Relaxed surfaces of RbNb5O13 (P2/c)

Miller indices refer to the conventional cell with roughly a = 8.9 Å, b = 5.7 Å, c = 10.8 Å, beta = 103.9°. A slab's termination, or an adsorbate's site, needn't be the most stable one. Unless it was free, the lattice is the bulk crystal's, which may come from another functional.

A (100) slab (20 Nb, 52 O and 4 Rb atoms), relaxed in r2SCAN:
76
Lattice="5.7989 0 0 0 10.7347 0 0 0 32.7066" pbc="T T F"
Rb 4.783 8.357 7.927
O 2.031 7.214 7.972
Nb 1.932 6.834 9.678
O 2.368 0.113 9.844
O 5.257 0.218 9.787
O 3.373 5.474 9.834
O 0.375 5.659 9.77
O 4.886 3.029 10.001
O 0.735 8.472 10.093
Nb 3.828 1.358 10.281
O 2.323 2.673 10.337
O 3.396 8.129 10.287
Nb 4.809 4.745 10.738
Nb 0.964 10.105 10.889
O 2.03 6.757 11.983
O 0.667 1.22 12.104
O 3.701 1.283 12.082
Nb 1.781 2.835 12.138
O 0.623 4.299 12.138
O 4.997 6.604 12.059
Nb 3.869 8.153 12.094
O 5.059 9.642 12.23
O 3.624 4.113 12.322
O 2.098 9.53 12.363
Nb 0.868 6.254 13.357
Nb 5.049 0.739 13.616
O 2.273 2.728 13.957
O 3.433 8.056 13.991
O 0.753 7.852 14.239
O 4.977 2.433 14.253
Nb 3.681 4.128 14.327
O 5.168 5.248 14.378
O 2.214 5.375 14.43
O 3.58 10.679 14.53
Nb 2.149 9.356 14.552
O 0.635 10.632 14.57
Rb 0.789 3.725 16.29
O 3.638 3.663 16.315
Rb 5.01 8.899 16.417
O 2.161 8.96 16.392
O 5.164 1.991 18.137
O 2.219 1.944 18.176
Nb 3.65 3.267 18.155
O 3.585 7.248 18.277
O 0.631 7.375 18.329
Nb 2.117 8.495 18.38
O 5.046 4.771 18.467
O 0.822 10.19 18.453
O 2.366 4.567 18.715
O 3.526 9.895 18.75
Nb 0.749 1.149 19.09
Nb 4.93 6.369 19.35
O 3.701 3.093 20.344
O 2.175 8.511 20.384
O 0.74 2.981 20.477
O 2.098 0.605 20.624
O 5.132 0.668 20.602
Nb 1.93 4.471 20.612
O 0.802 6.019 20.647
O 5.175 8.324 20.569
Nb 4.018 9.788 20.568
O 3.769 5.866 20.724
Nb 4.835 2.519 21.817
Nb 0.99 7.878 21.969
Nb 1.971 0.53 22.426
O 2.403 4.494 22.42
O 3.476 9.95 22.37
O 5.063 4.151 22.613
O 0.913 9.594 22.706
O 0.541 1.671 22.92
O 3.431 1.775 22.863
O 5.424 6.964 22.937
O 2.426 7.15 22.872
Nb 3.867 5.789 23.028
O 3.768 5.409 24.735
Rb 1.016 4.266 24.779

A (11-1) slab (30 Nb, 78 O and 6 Rb atoms), relaxed in r2SCAN:
114
Lattice="10.3831 0 0 5.1921 11.0415 0 0 0 30.6039" pbc="T T F"
O 4.459 7.757 7.699
O 7.317 6.93 7.955
O 7.317 4.268 8.5
O 5.254 2.152 8.658
Rb 2.589 2.808 8.838
Nb 5.71 7.666 8.893
Nb 8.172 5.831 9.211
O 10.067 5.299 9.299
O 6.277 9.356 9.347
O 7.93 1.553 9.437
Nb 6.48 2.923 9.585
Rb 12.156 8.058 9.786
O 3.031 0.343 9.902
O 10.555 0.736 9.882
O 9.071 7.553 10.096
O 4.375 7.079 10.331
O 5.216 4.303 10.441
O 6.783 6.46 10.406
Nb 8.911 0.664 10.739
Nb 6.871 10.669 10.689
O 8.36 4.505 10.945
Nb 10.264 4.852 11.204
O 11.55 3.494 11.261
O 12.538 10.644 11.399
Nb 5.137 5.819 11.5
O 6.691 2.493 11.581
O 4.752 10.028 11.672
O 7.69 9.297 11.843
O 10.655 6.468 11.894
Nb 9.031 7.967 11.882
O 9.238 1.891 12.064
O 1.568 0.942 12.3
O 10.41 9.116 12.404
O 3.67 5.362 12.583
Nb 7.746 3.454 12.728
O 6.578 4.971 12.93
O 13.166 8.508 12.914
Nb 11.171 2.446 12.958
O 9.674 4.059 13.031
O 5.517 7.392 12.976
Nb 11.986 10.071 13.108
Nb 4.583 9.008 13.229
O 8.287 7.026 13.38
O 5.683 0.431 13.868
O 2.026 3.476 13.897
O 4.672 3.143 14.034
O 13.544 10.831 14.051
O 7.447 2.44 14.305
O 5.818 9.95 14.35
Nb 3.463 4.73 14.406
O 10.274 1.842 14.58
Nb 6.894 6.308 14.582
Rb 8.792 9.726 14.717
O 12.692 6.239 14.926
O 11.621 8.943 15.044
Nb 5.497 1.922 15.098
O 5.073 5.632 15.162
O 4.024 8.456 15.442
Nb 8.792 1.124 15.506
O 7.86 5.145 15.559
O 6.789 7.848 15.678
Rb 10.689 4.362 15.887
O 4.015 1.204 16.024
Nb 12.587 7.779 16.022
Nb 5.635 9.357 16.198
O 6.841 0.606 16.299
O 3.28 4.137 16.254
O 5.937 3.256 16.553
O 14.809 10.944 16.57
O 8.606 2.615 16.736
O 7.072 10.611 16.707
O 11.194 7.061 17.224
Nb 4.515 5.08 17.375
Nb 7.495 4.017 17.496
Nb 3.118 0.6 17.646
O 3.581 6.695 17.628
O 9.807 10.028 17.573
O 6.315 5.579 17.69
O 12.903 9.117 17.674
Nb 11.735 10.633 17.876
O 5.428 8.725 18.021
O 9.071 4.971 18.2
O 2.338 2.104 18.304
O 5.051 1.155 18.54
Nb 10.45 6.12 18.722
O 8.826 7.619 18.71
O 11.791 4.79 18.761
O 4.346 4.059 18.932
O 7.598 0.553 19.023
Nb 3.96 8.268 19.104
O 6.943 3.443 19.205
O 7.931 10.593 19.342
Nb 9.217 9.235 19.4
O 11.121 9.583 19.659
Nb 5.378 2.382 19.865
Nb 2.227 3.418 19.914
O 12.698 7.627 20.198
O 14.265 9.784 20.163
O 4.723 7.008 20.273
O 10.41 6.534 20.508
O 3.734 2.31 20.722
O 11.258 2.703 20.701
Rb 7.325 6.03 20.818
Nb 7.809 0.123 21.019
O 6.359 1.493 21.167
O 2.821 4.732 21.257
O 9.414 8.788 21.305
Nb 11.309 8.256 21.393
Nb 3.388 6.421 21.711
Rb 1.317 0.238 21.766
O 9.035 0.894 21.946
O 12.164 9.819 22.104
O 12.164 7.157 22.649
O 4.639 6.33 22.905

A (11-1) slab (50 Nb, 130 O and 10 Rb atoms), relaxed in r2SCAN:
190
Lattice="10.3831 0 0 5.1921 11.0415 0 0 0 39.7295" pbc="T T F"
O 4.452 7.843 7.711
O 7.295 6.929 7.955
O 7.346 4.272 8.481
O 5.29 2.155 8.665
Rb 2.627 2.804 8.855
Nb 5.71 7.694 8.894
Nb 8.166 5.838 9.211
O 10.063 5.326 9.302
O 6.307 9.363 9.372
O 7.957 1.547 9.454
Nb 6.521 2.925 9.584
Rb 12.165 8.047 9.775
O 3.051 0.354 9.947
O 10.566 0.72 9.909
O 9.089 7.593 10.078
O 4.401 7.093 10.329
O 5.259 4.331 10.416
O 6.828 6.499 10.437
Nb 6.884 10.674 10.72
Nb 8.92 0.644 10.765
O 8.351 4.481 10.923
O 11.516 3.471 11.237
Nb 10.246 4.838 11.197
O 12.564 10.623 11.417
Nb 5.168 5.825 11.495
O 6.682 2.489 11.581
O 4.798 10.058 11.764
O 10.623 6.461 11.902
Nb 9.033 7.963 11.865
O 7.693 9.292 11.872
O 9.225 1.88 12.085
O 1.592 0.936 12.335
O 10.412 9.128 12.375
O 3.684 5.336 12.526
Nb 7.734 3.439 12.741
O 6.579 4.974 12.919
O 13.205 8.528 12.947
Nb 11.159 2.434 12.959
O 9.651 4.062 13.023
O 5.526 7.396 13.034
Nb 11.972 10.034 13.121
Nb 4.622 9.04 13.328
O 8.273 7.044 13.398
O 2.017 3.491 13.841
O 5.72 0.411 13.918
O 4.675 3.099 14.014
O 13.569 10.824 14.102
O 7.453 2.435 14.317
Nb 3.452 4.737 14.361
O 5.823 9.923 14.506
O 10.279 1.851 14.585
Nb 6.868 6.338 14.558
Rb 8.715 9.792 14.693
O 12.715 6.238 14.854
O 11.582 8.923 14.961
Nb 5.499 1.929 15.119
O 5.064 5.605 15.143
Nb 8.818 1.072 15.512
O 7.829 5.129 15.522
O 4.004 8.461 15.481
Rb 10.656 4.481 15.767
O 6.77 7.794 15.769
Nb 12.598 7.808 15.95
O 4.013 1.205 16.08
O 3.266 4.06 16.166
O 6.919 0.659 16.37
Nb 5.681 9.293 16.404
O 5.942 3.295 16.521
O 14.9 10.988 16.631
O 8.669 2.671 16.72
O 7.174 10.397 17.041
O 11.192 6.956 17.09
Nb 4.512 4.964 17.308
Nb 7.593 4.074 17.38
O 3.515 6.556 17.517
O 10.006 10.107 17.482
O 6.261 5.539 17.702
O 12.726 9.06 17.67
Nb 3.422 0.453 17.77
Nb 11.758 10.676 17.948
O 9.057 5.229 18.059
O 5.045 8.663 18.06
O 2.416 1.888 18.481
O 11.731 4.591 18.521
O 5.131 1.282 18.686
Nb 10.521 6.289 18.725
O 4.158 3.926 18.859
O 7.788 0.474 19.136
O 7.05 3.371 19.091
Nb 13.973 7.828 19.199
Rb 0.333 0.138 19.374
O 9.48 7.797 19.353
O 8.375 10.45 19.567
Nb 2.233 3.5 19.671
O 12.228 7.136 19.687
O 11.159 9.997 20.042
Nb 5.579 2.592 20.059
O 4.629 6.683 20.162
Rb 7.479 5.954 20.355
O 13.906 9.336 20.376
Nb 9.414 9.305 20.53
O 11.145 2.721 20.639
O 10.407 5.618 20.594
O 3.654 2.166 20.871
O 2.681 4.809 21.044
Nb 12.866 10.845 21.004
O 6.464 1.5 21.208
O 5.396 4.203 21.248
O 9.137 0.863 21.67
O 7.958 8.47 21.669
Nb 11.629 6.457 21.781
O 1.551 0.552 22.027
Nb 4.39 5.639 21.96
O 10.661 8.073 22.059
O 13.381 7.026 22.247
O 9.488 10.577 22.213
Nb 10.602 2.018 22.35
Nb 3.3 1.127 22.422
O 12.195 10.177 22.64
O 5.83 6.736 22.688
O 9.526 3.42 23.01
O 8.487 6.145 23.099
O 1.87 2.796 23.208
Nb 7.323 7.84 23.326
O 11.276 5.432 23.36
O 4.546 2.031 23.563
O 3.799 4.887 23.65
Nb 10.789 9.325 23.78
Rb 7.539 1.611 23.962
O 6.234 9.339 23.96
O 10.366 0.962 24.208
Nb 9.377 5.02 24.218
O 9 8.672 24.248
O 2.748 0.486 24.587
Nb 2.313 4.163 24.61
O 11.805 8.21 24.768
O 10.672 10.895 24.876
Rb 4.289 7.341 25.036
O 7.916 4.241 25.144
O 7.18 7.21 25.223
Nb 6.136 10.795 25.171
Nb 4.359 1.355 25.369
O 10.742 3.657 25.412
O 9.818 6.309 25.627
O 3.137 2.993 25.715
O 12.475 5.681 25.812
O 5.795 2.601 25.888
O 15.114 10.089 26.331
Nb 8.381 8.093 26.402
Nb 11.415 7.099 26.608
O 8.544 2.03 26.707
O 7.478 9.737 26.695
O 1.233 1.118 26.81
Nb 7.036 3.657 26.771
O 10.182 8.605 26.783
Nb 10.46 2.653 26.988
O 4.127 0.755 27.204
O 6.22 5.156 27.394
O 12.975 8.005 27.355
O 8.97 4.212 27.645
O 12.764 10.672 27.828
O 5.311 7.841 27.858
Nb 14.354 9.17 27.864
O 8.205 7.075 27.965
O 11.513 3.603 28.148
Nb 2.644 0.267 28.235
O 10.823 6.51 28.312
Nb 7.948 1.253 28.532
O 6.678 2.621 28.493
O 9.844 1.61 28.806
Nb 9.275 5.447 28.964
Nb 6.119 6.459 29.009
O 2.552 1.76 29.313
O 6.176 10.634 29.293
O 8.603 10.04 29.401
O 14.298 9.54 29.652
O 7.628 5.372 29.821
O 4.761 5.738 29.783
Rb 11.222 9.086 29.954
Nb 11.673 3.167 30.145
O 10.238 4.545 30.275
O 8.132 0.765 30.427
O 6.697 7.77 30.358
Nb 10.029 0.253 30.518
Nb 7.294 9.439 30.836
Rb 5.184 3.287 30.875
O 2.522 3.937 31.064
O 10.849 1.82 31.248
O 5.709 10.204 31.774
O 8.551 9.29 32.018

A (112) slab (40 Nb, 104 O and 8 Rb atoms), relaxed in r2SCAN with the first 60 atoms held:
152
Lattice="10.3831 0 0 4.5248 15.1416 0 0 0 29.2659" pbc="T T F"
O 8.036 0.956 12.221
Nb 3.55 0.823 12.257
O 5.834 10.861 12.281
Nb 5.91 3.767 12.39
Rb 13.278 11.246 12.478
O 6.245 5.625 12.637
Nb 8.152 6.584 12.645
O 5.305 1.553 12.687
O 2.521 2.176 12.893
O 9.618 7.796 12.921
Nb 10.187 9.641 12.869
O 3.337 6.099 13.018
O 10.433 11.72 13.045
Nb 2.768 4.255 13.07
Nb 4.802 7.311 13.294
O 6.71 8.27 13.302
O 7.65 12.343 13.251
Rb 10.059 2.649 13.461
Nb 7.045 10.129 13.548
O 7.121 3.035 13.657
O 4.919 12.94 13.717
Nb 9.405 13.072 13.682
Nb 6.983 1.059 13.836
O 3.919 8.819 13.782
O 10.84 14.436 13.982
O 8.155 14.965 14.141
O 4.465 3.783 14.198
O 11.638 9.487 14.163
O 8.802 9.982 14.254
O 7.972 6.215 14.605
O 1.744 4.207 14.661
O 0.914 0.439 15.012
O 8.461 0.934 15.103
O 5.251 6.639 15.067
O 6.086 10.598 15.125
O 3.4 11.128 15.284
Nb 13.116 9.362 15.429
O 5.797 1.603 15.484
O 9.322 12.623 15.549
O 2.595 7.387 15.609
Nb 4.836 12.491 15.584
Nb 2.671 0.293 15.718
Rb 10.04 7.772 15.805
O 3.006 2.151 15.964
Nb 4.913 3.111 15.972
O 6.591 13.22 16.015
O 6.379 4.323 16.248
Nb 6.948 6.167 16.196
O 14.191 13.843 16.22
O 10.481 2.625 16.345
Nb 9.912 0.781 16.397
O 7.195 8.246 16.373
Nb 1.564 3.837 16.621
O 3.471 4.796 16.629
O 4.411 8.869 16.579
Rb 11.346 14.317 16.788
Nb 3.806 6.655 16.876
O 12.063 9.466 17.044
Nb 6.166 9.598 17.009
O 8.407 14.702 16.984
O 4.595 0.518 7.8
O 8.433 7.121 7.865
O 4.152 13.041 7.911
Rb 2.629 6.151 8.122
O 5.307 3.357 8.35
O 4.728 7.832 8.478
O 11.233 8.553 8.652
O 7.377 2.045 8.759
O 11.694 13.49 8.765
Rb 6.281 14.97 8.765
O 8.773 4.417 8.937
Nb 5.212 1.549 9.034
O 1.315 3.814 9.014
O 9.136 9.668 9.019
Nb 6.988 4.121 9.089
Nb 9.342 7.616 9.231
O 12.759 11.099 9.314
Nb 13.498 13.053 9.284
Nb 11.147 10.211 9.445
O 6.258 5.782 9.45
O 6.561 9.588 9.635
O 13.764 15.054 9.68
O 10.535 6.232 9.789
Nb 5.884 7.724 9.759
O 9.868 11.781 9.89
O 6.339 0.388 10.203
Nb 10.543 4.322 10.19
Nb 7.906 10.752 10.157
Nb 8.295 1.318 10.329
O 7.144 12.401 10.314
O 3.803 1.294 10.389
Nb 10.635 13.578 10.444
O 9.667 2.559 10.6
O 8.007 7.426 10.687
O 6.917 3.32 10.842
O 4.485 12.868 10.83
O 11.183 9.61 11.221
O 4.907 7.69 11.327
O 12.101 13.245 11.324
O 4.196 3.901 11.671
O 1.337 4.365 11.796
O 8.455 10.09 11.809
O 9.302 14.046 11.834
O 6.599 14.643 11.894
O 8.995 5.168 12.039
Nb 5.916 12.883 12.038
O 11.104 5.254 17.227
Nb 8.324 12.68 17.228
O 7.642 10.92 17.372
O 4.939 11.517 17.432
O 1.26 0.331 17.457
O 8.379 6.057 17.47
O 5.52 6.521 17.595
O 4.809 2.731 17.939
O 12.523 12.319 17.942
O 8.916 0.811 18.045
O 2.798 7.102 18.424
O 9.755 12.695 18.436
O 1.709 2.996 18.578
O 10.432 7.863 18.666
Nb 3.605 11.985 18.822
O 5.913 9.127 18.877
Nb 11.804 9.103 18.937
O 7.097 13.162 18.952
Nb 9.556 6.1 19.075
O 3.377 10.034 19.063
Nb 6.335 14.811 19.109
O 4.373 13.782 19.376
Nb 3.832 2.698 19.507
O 9.564 4.19 19.477
O 3.155 0.834 19.63
O 10.86 10.509 19.586
Nb 8.952 0.211 19.821
O 3.458 4.639 19.816
Nb 10.757 2.806 20.035
Nb 11.126 12.51 19.982
O 11.865 14.464 19.952
O 0.58 0.754 20.247
Nb 2.728 6.301 20.177
Nb 4.504 8.873 20.232
O 11.326 6.005 20.329
O 8.401 6.607 20.252
O 12.722 8.377 20.507
Rb 7.959 10.593 20.501
O 12.93 12.073 20.501
O 8.866 1.869 20.614
O 4.988 2.589 20.788
O 4.409 7.064 20.916
Rb 7.087 4.271 21.144
O 1.283 3.301 21.401
O 10.088 12.522 21.355
O 5.121 9.904 21.466

A (10-1) slab (20 Nb, 52 O and 4 Rb atoms), relaxed in r2SCAN:
76
Lattice="5.7989 0 0 0 12.2013 0 0 0 31.7303" pbc="T T F"
O 3.907 5.376 7.516
O 0.768 11.986 8.976
Nb 3.835 5.78 9.173
O 5.254 9.343 9.335
O 2.364 9.383 9.277
O 2.214 6.698 9.528
O 5.406 6.716 9.636
Nb 0.97 8.203 9.825
O 3.755 4.123 10.21
Nb 3.857 10.026 10.403
O 2.401 1.532 10.483
Rb 0.895 4.296 10.547
Nb 0.858 0.238 10.609
O 5.335 1.76 10.644
Nb 3.754 2.511 11.308
O 5.033 11.351 11.33
O 2.169 11.002 11.376
O 0.992 8.491 11.609
O 3.701 8.834 11.704
O 2.384 3.205 12.631
O 5.01 3.627 12.694
O 3.732 1.09 12.891
O 0.74 0.862 12.985
Nb 2.05 9.695 12.956
Nb 4.899 11.96 13.561
O 0.568 10.479 13.679
O 3.539 10.562 13.758
Nb 1.904 1.983 13.992
O 2.112 8.065 14.04
O 3.507 5.533 14.225
Rb 4.961 8.104 14.208
Nb 4.901 4.204 14.395
O 0.541 5.607 14.371
O 3.719 2.825 15.112
O 0.734 3.026 15.067
Nb 2.073 6.439 15.123
O 4.994 0.282 15.293
O 2.381 0.687 15.313
O 3.418 7.096 16.417
O 0.805 7.501 16.438
Nb 3.725 1.344 16.607
O 2.08 4.958 16.619
O 5.065 4.757 16.663
Nb 0.898 3.579 17.336
O 5.258 2.176 17.36
O 2.292 2.25 17.506
Rb 0.837 11.881 17.522
Nb 3.895 5.8 17.738
O 3.687 11.92 17.69
O 2.26 9.423 17.972
O 5.231 9.505 18.051
Nb 0.9 8.025 18.169
O 5.059 6.921 18.745
O 2.067 6.693 18.839
Nb 3.749 10.29 18.775
O 0.789 4.156 19.037
O 3.414 4.578 19.099
O 2.098 11.15 20.027
O 4.807 11.493 20.121
Nb 2.044 5.272 20.422
O 0.766 8.633 20.4
O 3.63 8.982 20.354
O 0.463 6.023 21.086
Nb 4.941 7.545 21.121
Rb 4.904 3.487 21.184
O 3.398 6.251 21.247
Nb 1.942 9.958 21.328
O 2.044 3.66 21.52
Nb 4.829 11.781 21.905
O 0.393 1.067 22.094
O 3.584 1.084 22.202
O 0.545 10.641 22.395
O 3.435 10.601 22.453
Nb 1.964 2.003 22.558
O 5.031 7.998 22.754
O 1.892 2.407 24.214

A (11-3) slab (40 Nb, 104 O and 8 Rb atoms), relaxed in r2SCAN with the first 66 atoms held:
152
Lattice="10.3831 0 0 -1.2852 16.7847 0 0 0 29.2381" pbc="T T F"
O 3.514 9.17 12.215
O -0.098 3.598 12.284
O 3.262 6.317 12.333
O 0.781 13.462 12.5
O 5.65 2.041 12.609
Nb 5.47 4.032 12.715
Nb 6.673 0.457 12.772
Nb 2.459 14.667 12.836
O 3.937 15.939 12.792
Nb 4.474 7.669 12.89
O 6.231 8.388 12.941
Nb 3.595 11.17 12.957
O 8.371 1.638 13.09
O 5.918 5.879 13.146
O 9.492 11.223 13.083
O 3.512 13.08 13.154
Nb -0.974 13.132 13.28
O 6.773 15.914 13.295
Nb 8.53 16.633 13.346
O 9.067 8.364 13.444
Nb 0.162 9.636 13.4
Nb 8.819 3.485 13.521
Nb 7.616 7.061 13.464
O 8.639 5.477 13.628
O 1.84 10.84 13.737
O 0.643 1.201 13.904
O 4.004 3.92 13.953
O -0.894 15.133 14.021
O 1.347 8.075 14.158
Rb 3.582 1.057 14.312
O 4.623 10.719 14.381
O 6.912 3.605 14.473
O 1.792 15.045 14.567
O 7.973 13.016 14.671
O 4.138 7.672 14.765
O 6.427 0.558 14.857
Rb 7.468 10.219 14.926
O 9.703 3.202 15.08
O 0.276 12.929 15.217
O 7.046 7.357 15.285
O 0.024 10.076 15.334
O 9.211 0.437 15.501
O 2.411 5.8 15.61
Nb 2.231 7.791 15.717
Nb 0.505 1.641 15.838
O 1.983 2.913 15.794
Nb 3.435 4.216 15.774
Nb 1.235 11.428 15.892
O 2.992 12.147 15.943
Nb 0.356 14.929 15.958
O 5.132 5.397 16.092
O 2.679 9.638 16.148
O 6.253 14.981 16.084
O 1.558 0.054 16.155
Nb 7.456 0.106 16.281
O 4.819 2.888 16.297
Nb 6.577 3.607 16.348
O 5.828 12.122 16.446
Nb 7.306 13.394 16.402
Nb 5.581 7.244 16.523
Nb 4.377 10.819 16.466
O 5.4 9.236 16.629
O 8.984 14.599 16.738
O 7.788 4.96 16.905
O 7.536 2.107 17.023
O 0.766 7.679 16.955
Rb 0.38 11.613 6.916
O 8.625 13.241 7.657
O 7.827 0.394 8.084
O 2.14 12.841 8.566
O 4.193 5.71 8.714
O 1.246 9.862 8.907
O 6.692 2.856 8.995
O 7.283 5.624 9.155
O 4.173 10.104 9.408
Nb 8.383 13.341 9.364
O 9.764 4.351 9.461
O 6.793 12.106 9.499
O 6.901 9.051 9.648
O 0.385 15.179 9.648
O 7.746 15.155 9.579
Nb 8.433 0.237 9.659
Nb 7.809 3.795 9.866
O -0.36 12.544 9.893
O 1.463 1.645 10.02
O 2.508 7.558 10.024
Nb 5.796 10.579 10.047
O 9.111 2.07 10.098
Nb 6.82 7.159 10.08
Nb 2.255 9.452 10.249
Nb 1.552 12.955 10.188
O 1.912 4.494 10.346
Nb 3.43 5.81 10.253
Nb 0.496 3.282 10.468
Nb 0.283 16.611 10.687
O 5.144 7.083 10.813
O 7.003 0.126 10.903
O 2.691 14.297 10.91
O 2.457 11.411 11.052
O 4.632 4.349 11.151
O 7.994 6.972 11.425
Rb 5.649 13.994 11.466
O 8.896 16.645 11.452
O 7.386 3.892 11.739
O 0.827 9.286 11.667
O 5.303 11.135 11.723
O 8.389 13.491 11.86
Rb 0.473 6.459 11.991
O 1.375 16.349 12.096
O 8.39 11.712 17.142
Rb 0.194 4.818 17.247
O 1.376 14.57 17.379
O 5.747 0.142 17.515
O 3.664 7.385 17.499
O 10.223 1.99 17.571
O 3.057 4.304 17.814
O 0.869 11.416 17.786
Rb 4.116 14.068 17.772
O 6.418 6.928 18.087
O 7.308 16.651 18.186
O 4.048 11.151 18.335
O 7.074 13.764 18.328
O 5.906 4.193 18.425
Nb 9.482 11.45 18.552
Nb 0.172 7.995 18.771
O 9.138 6.782 18.892
Nb 8.795 1.824 18.989
Nb 7.621 5.467 18.985
O 1.939 9.206 19.14
Nb 8.213 15.106 19.05
Nb 5.254 0.698 19.192
O 8.542 3.718 19.214
Nb 4.231 4.117 19.158
O 9.588 9.631 19.218
O -0.258 15.518 19.346
Nb 3.242 7.482 19.373
O 4.15 2.225 19.59
Nb 2.617 11.039 19.579
O 9.38 12.883 19.59
O 2.019 12.907 19.659
O 2.972 15.955 19.739
O 6.877 1.173 19.831
O 1.287 6.925 19.777
Nb 1.383 14.72 19.875
O 3.767 5.653 20.083
O 4.359 8.421 20.243
O 9.805 1.414 20.331
O 6.857 5.566 20.524
O 7.625 15.22 20.672
O 3.223 10.882 21.154
O 1.14 14.82 21.581
Rb -0.998 16.449 22.322

A (011) slab (30 Nb, 78 O and 6 Rb atoms), relaxed in r2SCAN with the first 48 atoms held:
114
Lattice="8.6129 0 0 -2.3537 11.9717 0 0 0 30.9585" pbc="T T F"
O 1.201 3.801 12.327
Rb 2.541 9.266 12.423
Nb -0.588 3.206 12.557
O 1.067 6.764 12.677
O -0.212 1.365 12.862
O 6.472 10.607 13.023
O 5.192 5.208 13.208
Nb 6.848 8.765 13.328
Rb 3.718 2.705 13.462
O 5.058 8.171 13.558
O 2.167 0.327 13.744
O 0.024 8.886 13.954
Nb 4.849 11.959 13.969
O 7.648 3.925 14.28
O -1.259 6.725 14.295
O 6.05 1.27 14.531
Nb 0.775 7.143 14.548
O 4.015 10.38 14.679
Nb 6.026 5.444 14.924
O 2.541 7.88 14.928
O 1.386 2.561 15.246
O 0.99 5.434 15.331
O 8.531 0.134 15.388
Nb 4.307 8.593 15.35
Nb 1.952 0.57 15.608
O 5.269 3.729 15.628
O 6.341 9.029 15.571
O 4.873 6.602 15.713
O 3.718 1.283 16.031
Nb 0.234 3.718 16.035
O -0.11 10.755 16.28
Nb 5.484 2.02 16.411
O 0.209 7.892 16.427
O 7.518 2.438 16.663
O 7.224 5.237 16.679
O 6.235 0.277 17.005
Nb -0.943 9.176 16.99
O 4.092 8.836 17.215
O 1.201 0.992 17.4
Rb 2.541 6.457 17.497
Nb 8.024 0.398 17.63
O 1.067 3.955 17.75
O 6.047 10.527 17.935
O 6.472 7.798 18.096
O 5.192 2.399 18.281
Nb 6.848 5.956 18.401
Rb 1.364 11.868 18.535
O 5.058 5.362 18.631
Rb 3.74 5.423 7.905
O 5.229 7.742 8.012
O 8.198 1.793 8.154
O 5.144 11.064 8.328
O -0.187 11.585 8.418
Nb 0.345 0.124 8.62
O 2.246 3.059 8.747
O -1.247 9.426 9.137
O 5.996 4.109 9.274
O -1.069 6.767 9.447
Nb 6.968 2.586 9.542
Nb 6.027 8.022 9.522
Nb 0.47 10.047 9.65
O 6.018 1.018 9.65
O 2.398 10.585 9.708
O 1.383 5.411 10.097
O 0.965 8.308 10.147
Nb 4.127 11.111 10.227
Nb 1.99 3.551 10.405
O 4.868 9.395 10.441
O -0.006 0.035 10.47
O -0.036 2.934 10.466
O 5.082 6.511 10.552
Nb 0.134 6.573 10.89
O 3.785 4.042 10.991
O 2.178 1.575 11.237
Nb 5.469 4.899 11.297
O 0.097 10.742 11.33
O 6.321 2.939 11.589
O 7.482 5.19 11.625
O -1.349 8.026 11.699
Nb 1.347 0.185 12.039
O 4.062 11.567 12.082
Nb 4.912 8.978 18.919
O -0.157 9.568 18.876
O 7.608 1.137 19.26
O 7.39 3.973 19.334
O -0.062 6.224 19.369
O 3.809 10.393 19.629
Nb 0.79 4.264 19.661
O 4.081 7.588 19.722
O 2.474 5.121 19.967
Nb 6.125 2.59 20.068
O 1.177 2.652 20.407
O 6.295 6.229 20.493
O 6.265 9.128 20.489
O -0.963 11.739 20.517
Nb 4.269 5.611 20.554
Nb -0.221 10.024 20.731
O 5.294 0.855 20.811
O 4.876 3.752 20.862
O 0.241 8.145 21.309
O 1.507 10.549 21.251
Nb 3.435 11.088 21.309
Nb 0.232 1.141 21.437
Nb -0.709 6.577 21.417
O 7.328 2.396 21.512
O 0.263 5.054 21.684
O 5.153 11.709 21.822
O 4.013 6.104 22.211
Nb 5.914 9.038 22.338
O 4.093 9.549 22.541
O -1.239 10.071 22.63
O 6.675 7.37 22.805
O 1.03 1.421 22.947
Rb 2.519 3.74 23.054
